Relaxed surfaces of BeTa2B2 (P4/mbm)

Miller indices refer to the conventional cell with roughly a = 5.8 Å, c = 3.2 Å. A slab's termination, or an adsorbate's site, needn't be the most stable one. Unless it was free, the lattice is the bulk crystal's, which may come from another functional.

A (201) slab (20 B, 10 Be and 20 Ta atoms), relaxed in r2SCAN:
50
Lattice="5.7001 0 0 0 8.7683 0 0 0 24.505" pbc="T T F"
B 4.965 1.273 7.488
B 3.585 5.657 7.488
Be 2.894 0.887 7.7
Be 5.656 5.271 7.7
Ta 3.855 3.298 7.794
Ta 4.695 7.682 7.794
B 0.741 0.51 7.988
B 2.109 4.894 7.988
Ta 0.989 2.817 8.203
Ta 1.861 7.201 8.203
B 5 3.585 9.704
B 3.55 7.969 9.704
Ta 4.708 1.217 9.826
Ta 3.842 5.601 9.826
Be 2.929 3.124 10.193
Be 5.621 7.508 10.193
Ta 1.835 0.774 10.257
Ta 1.015 5.158 10.257
B 0.652 2.83 10.524
B 2.198 7.214 10.524
B 3.494 1.746 11.799
B 5.056 6.13 11.799
Ta 4.71 3.763 12.009
Ta 3.84 8.147 12.009
Be 0 1.357 12.253
Be 2.85 5.741 12.253
Ta 1.86 3.336 12.496
Ta 0.99 7.72 12.496
B 2.206 0.969 12.707
B 0.644 5.353 12.707
B 3.502 4.269 13.981
B 5.048 8.653 13.981
Ta 3.865 1.941 14.248
Ta 4.685 6.325 14.248
Be 0.079 3.974 14.312
Be 2.771 8.359 14.312
Ta 0.992 1.498 14.679
Ta 1.858 5.882 14.679
B 2.15 3.514 14.801
B 0.7 7.898 14.801
Ta 3.84 4.281 16.302
Ta 4.711 8.666 16.302
B 4.959 2.204 16.517
B 3.591 6.588 16.517
Ta 1.005 3.8 16.711
Ta 1.845 8.184 16.711
Be 2.806 1.827 16.805
Be 0.044 6.211 16.805
B 0.735 1.442 17.017
B 2.115 5.826 17.017

A (301) slab (28 B, 14 Be and 28 Ta atoms), relaxed in r2SCAN with the first 26 atoms held:
70
Lattice="5.7001 0 0 0 11.5054 0 0 0 26.3695" pbc="T T F"
B 5.08 1.789 11.038
B 2.23 5.48 11.29
Ta 1.046 3.447 11.492
Be 2.85 1.482 11.576
Ta 4.654 11.022 11.66
B 3.47 8.989 11.863
B 0.62 1.175 12.115
Ta 1.804 10.647 12.318
Be 0 8.681 12.401
Ta 3.897 6.716 12.485
B 5.08 4.683 12.688
B 2.23 8.374 12.94
Ta 1.046 6.341 13.143
Be 2.85 4.376 13.227
Ta 4.654 2.41 13.31
B 3.47 0.377 13.513
B 0.62 4.068 13.765
Ta 1.804 2.035 13.968
Be 0 0.07 14.052
Ta 3.897 9.61 14.136
B 5.08 7.577 14.338
B 2.23 11.268 14.591
Ta 1.046 9.235 14.793
Be 2.85 7.269 14.877
Ta 4.654 5.304 14.961
B 3.47 3.271 15.164
Ta 3.914 9.566 7.672
Be 0.042 11.354 7.693
B 4.974 7.545 7.791
B 2.257 11.081 8.112
Be 2.966 7.162 8.204
Ta 1.058 9.16 8.216
Ta 4.69 5.263 8.49
B 3.558 3.264 8.635
B 0.649 6.879 8.638
Ta 3.849 0.947 9.114
Be 5.636 2.863 9.083
Ta 1.846 4.888 9.057
B 5.061 10.396 9.42
B 2.227 2.609 9.54
Ta 1.069 0.547 9.825
Ta 4.641 8.112 10.041
Be 2.869 10.092 9.951
B 3.498 6.096 10.239
B 0.622 9.772 10.472
Ta 1.811 7.716 10.621
Be 5.684 5.76 10.826
Ta 3.905 3.822 10.889
B 0.629 6.963 15.422
Be 0.007 2.993 15.626
Ta 1.798 4.934 15.563
Ta 3.878 1.019 15.852
B 5.098 10.486 15.973
B 2.201 2.664 16.217
Ta 1.038 0.663 16.398
Be 2.79 10.175 16.491
Ta 4.66 8.236 16.687
B 3.463 6.166 16.89
B 0.667 9.877 17.026
Be 0.087 5.896 17.342
Ta 1.852 7.807 17.284
Ta 3.862 3.887 17.389
B 5.028 1.869 17.804
B 2.135 5.504 17.806
Ta 0.998 3.497 17.965
Be 2.767 1.619 18.188
Ta 4.671 11.033 18.209
B 3.309 9.224 18.264
B 0.707 1.233 18.654
Ta 1.835 10.8 18.757

A (211) slab (24 B, 12 Be and 24 Ta atoms), relaxed in r2SCAN with the first 22 atoms held:
60
Lattice="6.6022 0 0 3.2403 8.0982 0 0 0 26.4063" pbc="T T F"
Ta 8.099 6.002 10.858
Be 3.24 4.086 11.499
Ta 4.984 2.17 12.14
B 8.697 7.921 12.16
B 6.236 5.766 12.291
Ta 3.957 6.491 12.408
Be 0.78 1.058 12.511
Ta 7.445 3.725 12.614
B 5.166 4.449 12.731
B 2.705 2.294 12.863
Ta 6.418 8.045 12.883
Be 8.162 6.129 13.523
B 3.776 1.866 14.184
Ta 3.303 4.213 14.164
B 4.555 7.809 14.315
Ta 5.638 0.435 14.433
Be 5.701 3.101 14.536
Ta 5.764 5.768 14.638
B 3.485 6.492 14.756
Ta 1.496 1.99 14.907
B 7.626 4.337 14.887
Be 3.24 0.074 15.548
Be 6.545 0.084 7.732
Be 4.732 2.247 7.723
B 5.464 4.031 8.03
B 1.79 0.541 8.198
B 2.888 1.819 8.153
Ta 4.971 6.292 8.266
Be 7.353 5.186 8.358
Ta 7.209 2.535 8.472
B 2.64 6.398 8.713
Ta 7.284 7.933 8.652
Ta 3.155 4.009 8.837
B 3.733 5.942 10.13
Ta 0.073 0.157 10.158
B 7.937 3.741 10.317
Ta 5.614 4.415 10.352
Ta 2.583 1.682 10.538
Be 5.735 7.076 10.609
B 6.907 2.408 10.766
B 4.359 0.217 10.868
B 2.149 3.941 16.184
Ta 8.223 6.241 16.223
B 6.186 1.737 16.301
Ta 3.905 2.448 16.448
Be 4.055 5.125 16.493
B 5.165 0.403 16.732
Ta 4.104 7.812 16.693
B 5.958 6.284 16.91
Ta 6.482 3.953 17.107
Ta 3.364 0.117 18.199
B 7.098 5.944 18.278
B 4.543 3.684 18.429
Ta 2.382 4.442 18.39
Ta 5.767 1.616 18.579
Be 1.684 1.937 18.558
Be 9.033 7.12 18.713
B 3.516 2.379 18.79
Ta 4.809 5.964 18.819
B 0.989 0.129 18.97

A (221) slab (28 B, 14 Be and 28 Ta atoms), relaxed in r2SCAN with the first 26 atoms held:
70
Lattice="8.0612 0 0 4.0306 7.787 0 0 0 26.6241" pbc="T T F"
B 2.015 0.175 11.122
Ta 6.046 1.912 11.469
Be 4.031 3.615 11.873
Be 8.061 3.615 11.873
B 9.2 7.508 11.873
B 10.953 7.508 11.873
Ta 10.077 5.317 12.277
B 6.046 7.054 12.623
Ta 3.495 1.146 12.735
Ta 8.597 1.146 12.735
B 2.015 3.025 12.847
Ta 6.046 4.763 13.193
B 5.169 2.571 13.597
B 6.923 2.571 13.597
Be 4.031 6.465 13.597
Be 8.061 6.465 13.597
Ta 6.046 0.38 14.001
B 2.015 2.117 14.347
Ta 3.495 3.997 14.459
Ta 8.597 3.997 14.459
B 10.077 5.876 14.571
Ta 6.046 7.613 14.917
Be 4.031 1.528 15.321
Be 8.061 1.528 15.321
B 5.169 5.422 15.321
B 6.923 5.422 15.321
B 10.077 6.331 7.529
Ta 4.598 0.442 7.688
Ta 7.494 0.442 7.688
B 6.046 2.148 7.737
Ta 10.077 4.055 8.078
Be 3.955 5.715 8.43
Be 8.137 5.715 8.43
B 1.137 1.773 8.479
B 2.894 1.773 8.479
Ta 6.046 7.443 8.834
Ta 4.585 3.223 9.159
Ta 7.507 3.223 9.159
B 6.046 1.315 9.257
B 6.046 5.125 9.341
Ta 10.077 6.856 9.768
B 2.897 4.673 10.127
B 9.195 4.673 10.127
Be 4.021 0.798 10.161
Be 8.071 0.798 10.161
Ta 2.015 2.472 10.563
B 6.046 4.206 10.868
Ta 4.572 6.082 11.001
Ta 7.52 6.082 11.001
Ta 6.046 3.231 15.727
B 10.077 4.938 16.044
Ta 8.616 6.804 16.237
Ta 11.537 6.804 16.237
B 6.046 0.911 16.295
Ta 2.015 2.699 16.58
B 1.131 0.465 17.066
B 2.899 0.465 17.066
Be 4.12 4.311 17.248
Be 7.972 4.311 17.248
Ta 6.046 6.033 17.482
B 6.046 0.04 17.898
Ta 4.577 1.911 17.883
Ta 7.515 1.911 17.883
B 6.046 3.77 17.974
Ta 10.077 5.385 18.217
Be 4.048 7.417 18.571
Be 8.044 7.417 18.571
B 2.86 3.277 18.696
B 9.231 3.277 18.696
Ta 2.015 1.162 19.07

A (301) slab (56 B, 28 Be and 56 Ta atoms), relaxed in r2SCAN:
140
Lattice="11.4003 0 0 0 11.5054 0 0 0 26.4533" pbc="T T F"
Ta 3.857 9.514 7.688
Ta 9.614 9.54 7.687
Be 0.024 11.341 7.675
B 4.956 7.55 7.802
B 10.684 7.536 7.821
B 2.258 11.1 8.058
Be 2.943 7.175 8.19
Be 8.679 7.182 8.209
Ta 1.062 9.17 8.219
Ta 6.71 9.245 8.205
B 8.064 11.039 8.172
Ta 4.699 5.294 8.526
Ta 10.405 5.277 8.536
B 3.562 3.284 8.628
B 9.264 3.291 8.626
B 0.682 6.889 8.612
B 6.356 6.921 8.635
Be 11.291 2.863 9.035
Ta 7.559 4.912 9.047
Ta 9.558 0.94 9.093
Ta 3.816 0.953 9.109
Be 5.543 2.877 9.056
Ta 1.861 4.914 9.063
B 5.009 10.398 9.41
B 10.763 10.386 9.437
B 2.235 2.618 9.517
B 7.947 2.598 9.511
Ta 6.698 0.536 9.697
Ta 1.065 0.555 9.79
Be 8.63 10.113 9.94
Be 2.869 10.096 9.956
Ta 4.644 8.113 10.069
Ta 10.384 8.096 10.084
B 3.522 6.093 10.304
B 9.223 6.104 10.297
B 0.639 9.783 10.475
B 6.302 9.796 10.451
Ta 1.828 7.709 10.612
Ta 7.535 7.751 10.566
Ta 3.871 3.817 10.914
Ta 9.571 3.815 10.914
Be 5.64 5.792 10.86
Be 11.318 5.773 10.886
B 5.034 1.782 10.991
B 10.75 1.781 11.001
B 2.217 5.486 11.314
B 7.905 5.504 11.292
Be 8.534 1.511 11.423
Ta 0.991 3.453 11.39
Ta 6.695 3.463 11.375
Be 2.875 1.513 11.498
Ta 4.663 11.026 11.667
Ta 10.382 11.032 11.679
B 3.456 8.987 11.879
B 9.175 8.993 11.89
B 0.641 1.197 12.042
B 6.36 1.199 11.988
Ta 1.837 10.701 12.309
Ta 7.544 10.714 12.267
Be 0.05 8.725 12.396
Be 5.763 8.721 12.379
Ta 3.845 6.711 12.587
Ta 9.528 6.719 12.6
B 5.073 4.692 12.715
B 10.766 4.695 12.717
B 2.16 8.411 12.897
B 7.853 8.43 12.877
Ta 1 6.386 13.139
Ta 6.714 6.386 13.126
Be 2.85 4.376 13.227
Be 8.55 4.376 13.227
Ta 4.7 2.366 13.315
Ta 10.386 2.365 13.327
B 3.54 0.34 13.556
B 9.248 0.321 13.576
B 0.627 4.059 13.738
B 6.335 4.056 13.736
Ta 1.855 2.04 13.867
Ta 7.573 2.032 13.853
Be 5.65 0.026 14.057
Be 11.337 0.03 14.074
Ta 3.863 9.556 14.145
Ta 9.557 9.543 14.186
B 5.059 7.554 14.411
B 10.74 7.552 14.465
B 2.244 11.27 14.575
B 7.925 11.264 14.563
Ta 1.037 9.23 14.787
Ta 6.719 9.224 14.775
Be 2.825 7.238 14.956
Be 8.566 7.24 15.03
B 3.483 3.265 15.14
Ta 4.709 5.299 15.063
Ta 10.406 5.288 15.078
B 9.195 3.247 15.161
Ta 1.829 4.934 15.54
Ta 7.529 4.936 15.539
B 0.666 6.969 15.462
B 6.351 6.97 15.452
Be 0.06 2.959 15.594
Be 5.782 2.978 15.567
Ta 3.872 1.042 15.841
Ta 9.566 1 15.887
B 5.061 10.474 15.978
B 10.798 10.461 16.003
B 2.178 2.658 16.149
B 7.878 2.647 16.156
Ta 1.056 0.639 16.385
Ta 6.717 0.655 16.369
Be 8.471 10.144 16.513
Be 2.831 10.161 16.497
Ta 4.635 8.196 16.664
Ta 10.403 8.215 16.756
B 3.465 6.133 16.936
B 9.153 6.153 16.942
B 0.691 9.858 17.043
B 6.337 9.87 17.016
Ta 1.884 7.798 17.345
Ta 3.839 3.837 17.39
Ta 9.541 3.839 17.407
Be 0.157 5.874 17.397
Be 5.81 5.888 17.418
Ta 7.543 7.811 17.36
B 10.744 1.83 17.818
B 5.018 1.862 17.841
B 2.138 5.467 17.825
B 7.837 5.46 17.827
Ta 1.001 3.457 17.927
Ta 6.695 3.474 17.917
Be 8.421 1.569 18.244
Ta 10.39 11.012 18.248
Ta 4.639 11.086 18.234
Be 2.757 1.576 18.263
B 9.037 9.217 18.281
B 3.442 9.157 18.395
B 6.416 1.215 18.632
B 0.744 1.201 18.651
Be 5.676 8.916 18.778
Ta 1.843 10.743 18.766
Ta 7.487 10.717 18.766

A (211) slab (48 B, 24 Be and 48 Ta atoms), relaxed in r2SCAN:
120
Lattice="8.7224 0 0 3.817 12.2595 0 0 0 27.0468" pbc="T T F"
Be 3.807 12.137 7.738
B 3.478 2.52 8.057
B 9.546 8.626 8.086
Ta 5.213 3.934 8.201
B 6.59 10.22 8.194
B 5 10.744 8.151
Be 5.03 1.285 8.287
B 9.019 4.008 8.34
Ta 11.482 9.916 8.268
Ta 2.614 0.346 8.413
Be 2.591 7.277 8.434
Ta 8.893 6.386 8.471
Be 7.644 8.635 8.518
Ta 7.548 2.225 8.646
B 7.419 4.512 8.655
Ta 5.071 8.424 8.69
B 10.81 12.095 8.695
B 4.328 6.066 8.767
Ta 8.749 10.878 8.789
Ta 2.455 4.655 8.866
Be 1.249 2.384 9.477
Ta 6.435 6.257 9.908
B 4.511 4.86 10.126
Ta 4.001 12.213 10.143
B 10.695 10.979 10.153
B 3.978 0.171 10.284
Ta 3.81 2.577 10.334
B 10.248 6.283 10.318
Ta 10.003 8.666 10.363
Be 6.286 3.596 10.496
Ta 6.327 10.518 10.549
Ta 8.772 4.412 10.633
B 2.366 0.689 10.679
Ta 6.168 0.884 10.725
Be 3.791 9.555 10.66
B 8.216 2.149 10.826
B 8.622 6.752 10.761
Ta 3.689 6.958 10.86
B 5.586 8.351 10.887
Be 8.849 10.827 11.408
Be 2.535 4.611 11.527
B 5.729 7.121 12.13
Ta 7.662 8.49 12.094
B 8.088 1.018 12.151
Ta 1.434 2.279 12.172
B 5.236 2.468 12.304
B 2.762 8.645 12.258
Ta 5.076 4.887 12.411
Be 7.535 5.869 12.417
Ta 11.328 11.02 12.444
Ta 3.762 0.622 12.626
Ta 10.058 6.724 12.646
Be 5.14 11.847 12.575
B 3.615 3.016 12.686
B 9.862 9.11 12.717
Ta 7.398 3.181 12.892
B 9.43 4.456 12.867
B 6.875 10.622 12.876
Ta 4.949 9.248 12.969
Be 6.278 0.882 13.419
Be 3.809 6.906 13.628
Ta 8.955 10.799 14.077
B 9.379 3.332 14.18
Ta 2.689 4.607 14.155
B 7.029 9.425 14.171
B 4.042 10.938 14.329
Ta 8.751 1.064 14.401
B 6.472 4.772 14.361
Ta 6.325 7.166 14.421
Be 8.764 8.201 14.472
Be 2.552 1.919 14.63
Ta 5.011 2.901 14.636
Ta 11.298 9.027 14.603
B 4.851 5.32 14.743
B 11.142 11.403 14.789
B 4.358 0.667 14.917
Ta 8.653 5.509 14.874
B 10.722 6.77 14.896
Ta 6.241 11.558 14.952
Be 7.552 3.177 15.52
Be 5.055 9.221 15.639
Ta 6.397 0.83 16.187
B 1.871 5.639 16.221
B 8.317 11.696 16.16
B 1.465 1.036 16.286
Ta 3.918 6.904 16.321
Ta 1.315 3.376 16.414
B 7.721 7.099 16.368
Be 10.113 10.492 16.387
Ta 7.577 9.529 16.498
Be 3.801 4.192 16.551
B 8.561 1.505 16.729
Ta 6.277 5.211 16.713
Ta 3.901 11.382 16.684
B 6.109 7.617 16.762
B 5.576 2.928 16.921
Ta 9.903 7.834 16.904
B 3.208 9.069 16.894
Ta 3.651 1.53 17.139
Be 8.838 5.404 17.57
Ta 7.632 3.133 18.181
B 5.759 1.722 18.28
Ta 5.155 9.17 18.258
B 2.668 3.276 18.392
Ta 2.539 5.563 18.401
B 3.094 7.952 18.352
Ta 8.833 11.623 18.357
Be 6.26 11.412 18.528
Be 7.495 0.511 18.613
Ta 1.193 1.402 18.576
Ta 7.473 7.442 18.634
B 9.79 3.78 18.707
Ta 4.873 3.854 18.846
Be 5.057 6.503 18.76
Ta 11.145 10.132 18.778
B 8.904 9.303 18.896
B 7.314 9.827 18.853
B 6.608 5.268 18.989
B 4.358 11.422 18.961
Be 10.096 7.911 19.309
